Relaxed point defects in Na2Al2Si2Te2Se5S (P-1)

Each is one defect in a periodic cell, named by the atoms that it adds and removes. Nearby atoms may have rearranged, and its site needn't be the most stable one. Unless it was free, the lattice is the bulk crystal's, which may come from another functional.

Al in place of one Si atom (Al9Na8S4Se20Si7Te8, charge -1), loosely relaxed in r2SCAN+rVV10:
56
Lattice="7.4513 7.265 -0.1171 -7.7501 7.5622 0.0818 -2.1151 1.8506 13.9141" pbc="T T T"
Se 5.606 6.284 0.399
Se -2.028 6.288 0.56
Se -2.233 10.02 0.555
Se -2.1 2.725 0.696
Na 1.429 6.453 1.769
Na -6.363 6.629 1.811
Al -2.166 11.957 1.919
Si -2.036 4.556 2.027
Al 5.54 8.033 1.981
Al -2.063 8.188 2.029
Se 3.524 8.136 3.322
S -0.22 8.301 3.296
S -0.083 0.908 3.381
Se -0.225 4.486 3.402
Se -4.083 8.278 3.367
Se -0.315 11.901 3.403
Te -4.085 4.38 3.515
Te -4.264 11.777 3.52
Al -0.329 6.54 4.648
Al -0.48 13.906 4.633
Si 3.658 6.342 4.73
Si -3.943 6.545 4.826
Na -1.9 9.906 4.993
Na -1.793 2.383 5.097
Se -2.133 6.717 6.208
Se -2.287 14.089 6.21
Te 1.697 6.398 6.284
Te -5.883 6.566 6.384
Te 3.475 10.295 7.519
Te -4.125 10.436 7.623
Se -0.144 2.583 7.688
Se -0.297 10.013 7.663
Na -0.656 14.239 8.744
Na -0.491 6.836 8.762
Si 1.509 10.164 9.046
Al -2.093 10.158 9.237
Si -6.086 10.308 9.152
Al -1.945 2.744 9.255
Te 1.812 4.879 10.413
Se 1.674 8.378 10.443
Te 1.664 12.293 10.402
Se -2.049 4.772 10.544
S -2.188 8.352 10.541
Se -2.197 12.182 10.528
S -2.346 15.759 10.51
Se -5.932 8.531 10.566
Al -0.333 8.469 11.779
Si -0.227 4.696 11.908
Al -7.955 8.615 11.881
Si -0.379 12.108 11.896
Na 3.872 10.003 12.145
Na -3.741 10.172 12.225
Se -0.163 6.546 13.23
Se -0.313 13.96 13.216
Se -0.37 10.319 13.313
Se -8.006 10.472 13.408

Si in place of one S atom (Al8Na8S3Se20Si9Te8, charge -2), relaxed in r2SCAN+rVV10:
56
Lattice="7.4513 7.265 -0.1171 -7.7501 7.5622 0.0818 -2.1151 1.8506 13.9141" pbc="T T T"
Se 5.056 6.365 0.53
Se -2.4 2.76 0.663
Se -2.519 6.589 0.671
Se -2.471 10.122 0.684
Na 2.175 6.81 1.728
Si -2.085 4.655 1.853
Na -5.471 6.902 1.896
Si -2.229 12.077 1.876
Al 5.837 8.166 2.171
Al -2.007 8.348 2.27
Se -0.039 4.775 2.835
Se -0.248 12.028 2.925
S -0.04 8.434 3.326
Si -7.227 8.828 3.269
Te -3.985 4.418 3.497
Te -4.203 11.799 3.454
Se 3.795 8.233 3.695
Se -3.694 8.44 3.998
Al -0.239 14.143 4.352
Al -0.12 6.529 4.491
Si 3.879 6.286 4.825
Na -1.084 2.927 4.939
Si -3.733 6.411 5.023
Na -1.474 10.531 5.04
Se -1.98 13.477 6.106
Se -1.791 6.017 6.174
Te 1.803 6.169 6.245
Te -5.801 6.192 6.375
Te 3.307 9.99 7.481
Te -4.316 10.199 7.591
Se -0.255 2.378 7.747
Se -0.404 9.772 7.692
Na -0.57 6.822 8.724
Na -0.731 14.29 8.656
Si 1.398 10.056 9.084
Al -2.119 2.633 9.234
Al -2.262 10.054 9.187
Si -6.209 10.206 9.22
Se -2.209 4.717 10.412
Te 1.675 4.836 10.412
S 5.217 8.12 10.443
Se -2.343 12.123 10.402
Te 1.515 12.23 10.393
S -2.388 8.27 10.507
Se 1.505 8.344 10.579
Se -6.087 8.482 10.705
Si -0.425 4.646 11.836
Al -0.576 8.391 11.791
Si -0.57 12.081 11.84
Al -8.171 8.57 11.921
Na 3.856 10.02 12.261
Na -3.798 10.162 12.277
Se -0.513 6.459 13.215
Se -0.655 13.883 13.222
Se -0.766 10.292 13.268
Se -8.358 10.469 13.397

Si in place of one S atom (Al8Na8S3Se20Si9Te8, charge -1, atomic moments summing to 0.3 μB), relaxed in r2SCAN+rVV10:
56
Lattice="7.4513 7.265 -0.1171 -7.7501 7.5622 0.0818 -2.1151 1.8506 13.9141" pbc="T T T"
Se 5.021 6.4 0.514
Se -2.45 2.792 0.642
Se -2.432 6.588 0.669
Se -2.388 10.162 0.7
Na 2.13 6.81 1.758
Na -5.331 6.928 1.809
Si -2.098 4.658 1.878
Si -2.211 12.13 1.874
Al 5.665 8.211 2.105
Al -1.972 8.358 2.271
Se -0.078 4.664 2.927
Se -0.196 12.203 2.887
Si -7.313 8.77 3.161
S -0.017 8.389 3.349
Te -4.035 4.45 3.49
Te -4.154 11.826 3.471
Se 3.778 8.285 3.746
Se -3.704 8.449 3.959
Al -0.129 6.49 4.53
Al -0.259 14.16 4.478
Si 3.876 6.306 4.851
Na -1.401 2.998 5.043
Si -3.742 6.438 5.017
Na -1.28 10.578 5.024
Se -1.984 13.515 6.15
Se -1.826 6.016 6.192
Te 1.809 6.157 6.267
Te -5.801 6.233 6.401
Te 3.309 10.008 7.489
Te -4.289 10.201 7.58
Se -0.245 2.369 7.715
Se -0.394 9.754 7.693
Na -0.581 6.813 8.738
Na -0.712 14.248 8.704
Si 1.4 10.028 9.092
Al -2.101 2.616 9.217
Al -2.252 10.037 9.188
Si -6.194 10.187 9.188
Se -2.184 4.697 10.408
Te 1.684 4.794 10.418
S 5.216 8.098 10.416
Se -2.323 12.114 10.392
Te 1.531 12.192 10.411
S -2.394 8.255 10.509
Se 1.503 8.302 10.57
Se -6.084 8.45 10.659
Si -0.413 4.64 11.842
Al -0.577 8.375 11.788
Si -0.561 12.057 11.841
Al -8.163 8.533 11.88
Na 3.845 10.001 12.208
Na -3.806 10.173 12.239
Se -0.496 6.445 13.223
Se -0.639 13.871 13.208
Se -0.764 10.273 13.269
Se -8.34 10.43 13.359

Si in place of one Se atom (Al8Na8S4Se19Si9Te8, charge -2), relaxed in r2SCAN+rVV10:
56
Lattice="7.4513 7.265 -0.1171 -7.7501 7.5622 0.0818 -2.1151 1.8506 13.9141" pbc="T T T"
Si 5.109 6.305 0.347
Se -2.189 6.417 0.552
Se -2.329 10.162 0.718
Se -2.168 2.699 0.752
Na 0.348 13.943 1.302
Na 2.136 6.532 1.755
Si -2.018 4.611 1.939
Si -2.3 12.219 1.89
Al 5.414 7.941 2.066
Al -2.071 8.247 2.103
Se -0.098 4.574 3.176
S -0.169 8.318 3.289
Se -0.39 11.956 3.28
S -0.124 0.924 3.433
Te -4.03 4.402 3.478
Se -4.044 8.329 3.503
Se 3.572 8.265 3.704
Te -4.184 11.756 3.691
Al -0.237 6.515 4.58
Al -0.445 13.911 4.636
Si -3.91 6.516 4.839
Si 3.707 6.344 4.903
Na -1.629 2.656 4.998
Na -1.773 9.982 4.972
Se -2.046 6.514 6.169
Se -2.183 13.916 6.323
Te 1.671 6.281 6.365
Te -5.854 6.404 6.399
Te 3.454 10.118 7.488
Te -4.118 10.403 7.576
Se -0.116 2.519 7.663
Se -0.291 9.976 7.657
Na -0.5 6.856 8.724
Na -0.554 14.286 8.714
Si 1.51 10.132 9.049
Si -6.063 10.308 9.133
Al -1.945 2.658 9.201
Al -2.104 10.147 9.209
Te 1.787 4.894 10.391
Te 1.664 12.274 10.396
Se -2.067 4.681 10.469
S -2.194 8.35 10.513
Se 1.676 8.379 10.486
Se -5.879 8.535 10.542
Se -2.208 12.182 10.473
S -2.297 15.707 10.498
Al -0.356 8.445 11.786
Si -0.267 4.673 11.863
Al -7.899 8.587 11.854
Si -0.403 12.101 11.86
Na 3.985 9.947 12.242
Na -3.582 10.246 12.361
Se -0.425 6.487 13.203
Se -0.287 13.937 13.196
Se -0.499 10.324 13.296
Se -7.92 10.453 13.369

Si in place of one Se atom (Al8Na8S4Se19Si9Te8, charge -1, atomic moments summing to 0.3 μB), relaxed in r2SCAN+rVV10:
56
Lattice="7.4513 7.265 -0.1171 -7.7501 7.5622 0.0818 -2.1151 1.8506 13.9141" pbc="T T T"
Si 5.557 6.225 0.244
Se -2.168 6.368 0.586
Se -2.142 2.716 0.706
Se -2.311 10.073 0.665
Na 1.533 6.539 1.822
Na -6.305 6.728 1.828
Si -2.209 12.089 1.841
Si -2.074 4.569 1.984
Al 5.507 7.953 1.967
Al -2.116 8.209 2.12
Se -0.241 4.524 3.339
Se -0.383 11.912 3.264
S -0.106 0.914 3.407
Se 3.526 8.187 3.426
S -0.249 8.316 3.351
Te -4.249 11.81 3.423
Te -4.094 4.395 3.513
Se -4.109 8.317 3.493
Al -0.496 13.893 4.602
Si 3.639 6.339 4.738
Al -0.352 6.522 4.659
Si -3.969 6.517 4.869
Na -1.911 9.973 5.01
Na -1.76 2.46 5.055
Se -2.148 6.652 6.239
Se -2.287 13.926 6.199
Te 1.678 6.23 6.285
Te -5.938 6.373 6.393
Te 3.49 10.241 7.508
Te -4.108 10.357 7.612
Se -0.123 2.6 7.674
Se -0.288 9.989 7.652
Na -0.625 14.317 8.718
Na -0.467 6.839 8.764
Si 1.521 10.147 9.03
Si -6.066 10.29 9.148
Al -1.923 2.746 9.244
Al -2.08 10.14 9.234
Te 1.856 4.858 10.412
Se 1.687 8.369 10.429
Te 1.69 12.275 10.399
Se -2.008 4.778 10.535
S -2.175 8.344 10.549
Se -2.165 12.189 10.49
S -2.339 15.772 10.5
Se -5.928 8.513 10.557
Al -0.31 8.462 11.773
Si -0.188 4.698 11.902
Al -7.951 8.612 11.873
Si -0.363 12.117 11.879
Na 3.825 10.097 12.1
Na -3.552 10.206 12.345
Se -0.132 6.549 13.232
Se -0.325 13.955 13.212
Se -0.4 10.323 13.3
Se -7.955 10.472 13.397

Si in place of one Te atom (Al8Na8S4Se20Si9Te7, charge -2), loosely relaxed in r2SCAN+rVV10:
56
Lattice="7.4513 7.265 -0.1171 -7.7501 7.5622 0.0818 -2.1151 1.8506 13.9141" pbc="T T T"
Se 5.663 6.267 0.457
Se -2.166 2.765 0.642
Se -2.208 10.203 0.646
Se -2.477 6.442 0.705
Na -6.215 6.763 1.827
Na 1.799 6.347 1.896
Si -2.127 4.586 2.02
Al 5.541 8.094 1.988
Si -2.358 12.041 2.101
Al -2.159 8.359 2.172
Se -0.211 4.551 3.227
Se -0.291 12.015 3.22
S -0.036 0.968 3.347
S -0.231 8.334 3.303
Se 3.609 8.158 3.388
Si -4.225 11.752 3.374
Te -4.073 4.323 3.609
Se -4.036 8.574 3.685
Si 3.755 6.061 4.54
Al -0.284 6.529 4.608
Al -0.44 13.96 4.603
Si -3.911 6.575 4.842
Na -1.844 10.237 4.971
Na -1.734 2.392 5.09
Te 1.778 6.258 6.166
Se -2.067 6.507 6.209
Se -2.221 14.08 6.165
Te -5.878 6.456 6.391
Te 3.451 10.259 7.507
Te -4.143 10.387 7.575
Se -0.144 2.562 7.699
Se -0.299 9.941 7.667
Na -0.393 6.828 8.63
Na -0.686 14.195 8.66
Si 1.505 10.137 9.047
Si -6.072 10.288 9.143
Al -1.964 2.706 9.238
Al -2.133 10.096 9.206
Te 1.779 4.882 10.375
Te 1.607 12.274 10.395
Se -2.072 4.735 10.515
S -2.188 8.278 10.491
Se 1.681 8.381 10.484
Se -2.245 12.12 10.497
S -2.354 15.717 10.487
Se -5.932 8.524 10.577
Al -0.362 8.425 11.759
Si -0.248 4.698 11.875
Al -7.968 8.571 11.863
Si -0.439 12.079 11.879
Na 3.908 9.988 12.177
Na -3.583 10.061 12.409
Se -0.218 6.526 13.223
Se -0.395 13.918 13.208
Se -0.479 10.28 13.291
Se -8.012 10.459 13.359

Si in place of one Te atom (Al8Na8S4Se20Si9Te7, charge -1, atomic moments summing to 0.3 μB), relaxed in r2SCAN+rVV10:
56
Lattice="7.4513 7.265 -0.1171 -7.7501 7.5622 0.0818 -2.1151 1.8506 13.9141" pbc="T T T"
Se 5.529 6.243 0.458
Se -2.131 2.756 0.642
Se -2.31 6.423 0.6
Se -2.248 10.197 0.625
Na 1.642 6.552 1.806
Na -6.242 6.656 1.834
Si -2.059 4.607 1.969
Al 5.521 8.085 1.986
Al -2.122 8.313 2.099
Si -2.387 12.034 2.057
Se -0.169 4.519 3.238
S -0.2 8.301 3.249
S -0.051 0.91 3.328
Se -0.427 11.923 3.311
Se 3.568 8.193 3.377
Te -4.079 4.429 3.508
Si -4.232 11.785 3.484
Se -4.035 8.507 3.571
Si 3.725 6.217 4.615
Al -0.278 6.516 4.59
Al -0.486 13.933 4.615
Si -3.91 6.598 4.825
Na -1.72 2.42 5.084
Na -1.717 9.873 5.067
Te 1.739 6.348 6.202
Se -2.069 6.61 6.181
Se -2.26 14.091 6.194
Te -5.886 6.438 6.347
Te 3.477 10.26 7.521
Te -4.135 10.376 7.599
Se -0.137 2.559 7.685
Se -0.283 9.963 7.688
Na -0.426 6.806 8.717
Na -0.654 14.226 8.708
Si 1.526 10.138 9.063
Al -1.942 2.708 9.245
Al -2.114 10.111 9.223
Si -6.082 10.291 9.153
Te 1.813 4.866 10.422
Te 1.641 12.271 10.413
Se -2.055 4.736 10.529
S -2.196 8.293 10.51
Se 1.68 8.372 10.49
Se -2.223 12.147 10.498
S -2.353 15.722 10.5
Se -5.928 8.515 10.57
Al -0.361 8.427 11.771
Si -0.238 4.675 11.9
Al -7.959 8.59 11.865
Si -0.418 12.091 11.879
Na 3.922 9.985 12.153
Na -3.589 10.115 12.323
Se -0.228 6.518 13.24
Se -0.382 13.935 13.207
Se -0.478 10.293 13.294
Se -8.026 10.446 13.399

Si in place of one Al atom (Al7Na8S4Se20Si9Te8, charge +1), loosely relaxed in r2SCAN+rVV10:
56
Lattice="7.4513 7.265 -0.1171 -7.7501 7.5622 0.0818 -2.1151 1.8506 13.9141" pbc="T T T"
Se 5.564 6.128 0.465
Se -2.127 2.751 0.628
Se -2.118 6.423 0.632
Se -2.251 10.024 0.719
Na 1.432 6.466 1.654
Na -6.399 6.616 1.693
Si -2.069 4.539 2.025
Al 5.513 8.055 1.954
Si -2.201 11.962 2.039
Si -2.111 8.19 2.123
S -0.083 0.913 3.303
Se -0.209 4.503 3.32
Se 3.494 8.137 3.273
S -0.325 8.314 3.263
Se -4.05 8.293 3.374
Se -0.373 11.884 3.375
Te -4.11 4.373 3.505
Te -4.255 11.791 3.493
Al -0.353 6.494 4.638
Al -0.48 13.959 4.605
Si 3.653 6.391 4.722
Si -3.918 6.501 4.841
Na -1.766 2.393 5.143
Na -1.94 9.906 5.176
Te 1.679 6.374 6.233
Se -2.124 6.722 6.21
Se -2.284 14.113 6.166
Te -5.886 6.543 6.332
Te 3.493 10.273 7.512
Te -4.105 10.455 7.631
Se -0.123 2.58 7.683
Se -0.274 9.986 7.668
Na -0.483 6.826 8.826
Na -0.665 14.241 8.792
Si 1.535 10.146 9.049
Al -2.067 10.159 9.243
Si -6.073 10.299 9.154
Al -1.924 2.741 9.252
Te 1.836 4.864 10.437
Te 1.688 12.282 10.394
Se -2.036 4.773 10.537
S -2.188 8.356 10.55
Se 1.686 8.361 10.452
Se -5.918 8.507 10.547
Se -2.178 12.186 10.537
S -2.337 15.769 10.53
Al -0.329 8.473 11.778
Si -0.225 4.69 11.906
Al -7.931 8.617 11.876
Si -0.353 12.104 11.891
Na 3.823 10.022 12.022
Na -3.791 10.171 12.103
Se -0.166 6.543 13.231
Se -0.274 13.958 13.216
Se -0.351 10.321 13.321
Se -7.968 10.469 13.417
